Relaxed structures: P63/mmc Ti3AlC2(0001) on P-3m1 PtSe2(0001)

13 cells of Ti3AlC2(0001) on 9 of PtSe2(0001), with [52-70] along [11-20]; the film is strained by +1.2% and +1.2% in the plane and −0.6% along its normal. The learned potential PET-MAD placed the film on the substrate, for up to three pairs of terminations. DFT then relaxed up to 6 Å on each side of the interface, with the rest of the substrate held and the rest of the film rigid, and the same atoms of each slab alone.

The strained slab of P63/mmc Ti3AlC2(0001) alone (26 Al, 52 C and 78 Ti atoms), relaxed in r2SCAN+rVV10:
156
Lattice="11.1908 0 0 -5.5954 9.6915 0 0 0 30.24" pbc="T T F"
Ti 1.42 0.661 7.043
Ti 4.433 1.406 7.043
Ti 7.446 2.152 7.043
Ti -0.732 2.897 7.043
Ti 2.281 3.642 7.043
Ti 5.294 4.388 7.043
Ti -2.884 5.134 7.043
Ti 0.129 5.879 7.043
Ti 3.142 6.625 7.043
Ti 6.155 7.37 7.043
Ti -2.023 8.116 7.043
Ti 0.99 8.861 7.043
Ti 4.003 9.607 7.043
C 7.877 0.413 8.042
C -0.301 1.159 8.042
C 2.712 1.904 8.042
C 5.725 2.65 8.042
C 8.738 3.395 8.041
C 0.56 4.141 8.042
C 3.572 4.886 8.041
C 6.585 5.632 8.042
C -1.593 6.377 8.042
C 1.42 7.123 8.042
C 4.433 7.868 8.042
C -3.745 8.614 8.042
C -0.732 9.359 8.042
Ti 3.143 0.165 9.37
Ti 6.156 0.91 9.37
Ti 9.169 1.656 9.37
Ti 0.991 2.401 9.37
Ti 4.004 3.147 9.37
Ti 7.017 3.892 9.37
Ti -1.161 4.637 9.37
Ti 1.851 5.383 9.37
Ti 4.865 6.129 9.37
Ti -3.313 6.874 9.37
Ti -0.301 7.62 9.37
Ti 2.712 8.365 9.37
Ti 5.725 9.111 9.37
C 1.421 0.661 10.64
C 4.434 1.407 10.64
C 7.447 2.152 10.64
C -0.731 2.897 10.64
C 2.282 3.643 10.64
C 5.295 4.389 10.64
C -2.883 5.134 10.64
C 0.13 5.88 10.64
C 3.143 6.625 10.64
C 6.156 7.371 10.64
C -2.022 8.116 10.64
C 0.991 8.862 10.64
C 4.004 9.607 10.64
Ti 7.878 0.412 11.701
Ti -0.3 1.158 11.701
Ti 2.713 1.903 11.701
Ti 5.726 2.649 11.701
Ti 8.739 3.394 11.701
Ti 0.561 4.14 11.701
Ti 3.574 4.885 11.701
Ti 6.587 5.631 11.701
Ti -1.591 6.376 11.701
Ti 1.422 7.122 11.701
Ti 4.435 7.867 11.701
Ti -3.743 8.613 11.701
Ti -0.73 9.358 11.701
Al 3.144 0.165 13.976
Al 6.157 0.91 13.976
Al 9.17 1.656 13.976
Al 0.992 2.401 13.976
Al 4.005 3.147 13.976
Al 7.018 3.892 13.976
Al -1.161 4.638 13.976
Al 1.853 5.383 13.976
Al 4.865 6.129 13.976
Al -3.312 6.874 13.976
Al -0.3 7.62 13.976
Al 2.713 8.365 13.976
Al 5.726 9.111 13.976
Ti 7.877 0.413 16.25
Ti -0.301 1.158 16.25
Ti 2.712 1.904 16.25
Ti 5.725 2.649 16.25
Ti 8.738 3.395 16.25
Ti 0.56 4.14 16.25
Ti 3.573 4.886 16.25
Ti 6.586 5.631 16.25
Ti -1.592 6.377 16.25
Ti 1.421 7.122 16.25
Ti 4.434 7.868 16.25
Ti -3.744 8.613 16.25
Ti -0.731 9.359 16.25
C 1.421 0.661 17.314
C 4.433 1.407 17.314
C 7.446 2.152 17.314
C -0.732 2.898 17.314
C 2.281 3.643 17.314
C 5.294 4.389 17.314
C -2.884 5.134 17.314
C 0.129 5.88 17.314
C 3.142 6.625 17.314
C 6.155 7.371 17.314
C -2.023 8.116 17.314
C 0.99 8.862 17.314
C 4.003 9.607 17.314
Ti 3.141 0.162 18.595
Ti 6.154 0.908 18.595
Ti 9.167 1.653 18.595
Ti 0.989 2.399 18.595
Ti 4.002 3.144 18.595
Ti 7.015 3.89 18.595
Ti -1.163 4.635 18.595
Ti 1.85 5.381 18.595
Ti 4.862 6.126 18.595
Ti -3.315 6.872 18.595
Ti -0.303 7.617 18.595
Ti 2.71 8.363 18.595
Ti 5.723 9.108 18.595
C 7.877 0.411 19.87
C -0.301 1.156 19.87
C 2.712 1.902 19.87
C 5.725 2.647 19.87
C 8.738 3.393 19.87
C 0.56 4.138 19.87
C 3.573 4.884 19.87
C 6.586 5.629 19.87
C -1.592 6.375 19.87
C 1.421 7.12 19.87
C 4.434 7.866 19.87
C -3.744 8.611 19.87
C -0.731 9.357 19.87
Ti 1.421 0.659 20.943
Ti 4.434 1.404 20.943
Ti 7.446 2.15 20.943
Ti -0.732 2.895 20.943
Ti 2.281 3.641 20.943
Ti 5.294 4.386 20.943
Ti -2.884 5.132 20.943
Ti 0.129 5.877 20.943
Ti 3.142 6.623 20.943
Ti 6.155 7.368 20.943
Ti -2.023 8.114 20.943
Ti 0.99 8.859 20.943
Ti 4.003 9.605 20.943
Al 3.146 0.168 23.172
Al 6.159 0.914 23.172
Al 9.171 1.659 23.172
Al 0.994 2.405 23.172
Al 4.006 3.15 23.172
Al 7.019 3.896 23.172
Al -1.159 4.641 23.172
Al 1.854 5.387 23.172
Al 4.867 6.132 23.172
Al -3.311 6.878 23.172
Al -0.298 7.623 23.172
Al 2.715 8.369 23.172
Al 5.728 9.114 23.172
